Relaxed crystal structures

VMn2Zn (Fm-3m), relaxed in PBEsol:
{"group": "Fm-3m", "cell": {"a": 5.765}, "sites": [["Mn", "8c", 0.25, 0.25, 0.25], ["V", "4b", 0.5, 0.5, 0.5], ["Zn", "4a", 0, 0, 0]]}

HfVMn2 (Fm-3m), relaxed in PBEsol:
{"group": "Fm-3m", "cell": {"a": 5.964}, "sites": [["Mn", "8c", 0.25, 0.25, 0.25], ["V", "4b", 0.5, 0.5, 0.5], ["Hf", "4a", 0, 0, 0]]}

Co2VSn (Fm-3m), relaxed in PBEsol:
{"group": "Fm-3m", "cell": {"a": 5.936}, "sites": [["Co", "8c", 0.25, 0.25, 0.25], ["V", "4b", 0.5, 0.5, 0.5], ["Sn", "4a", 0, 0, 0]]}

Ni2VSn (Fm-3m), relaxed in PBEsol:
{"group": "Fm-3m", "cell": {"a": 5.962}, "sites": [["Ni", "8c", 0.25, 0.25, 0.25], ["V", "4b", 0.5, 0.5, 0.5], ["Sn", "4a", 0, 0, 0]]}

Mn2VSn (Fm-3m), relaxed in PBEsol:
{"group": "Fm-3m", "cell": {"a": 5.94}, "sites": [["Mn", "8c", 0.25, 0.25, 0.25], ["V", "4b", 0.5, 0.5, 0.5], ["Sn", "4a", 0, 0, 0]]}
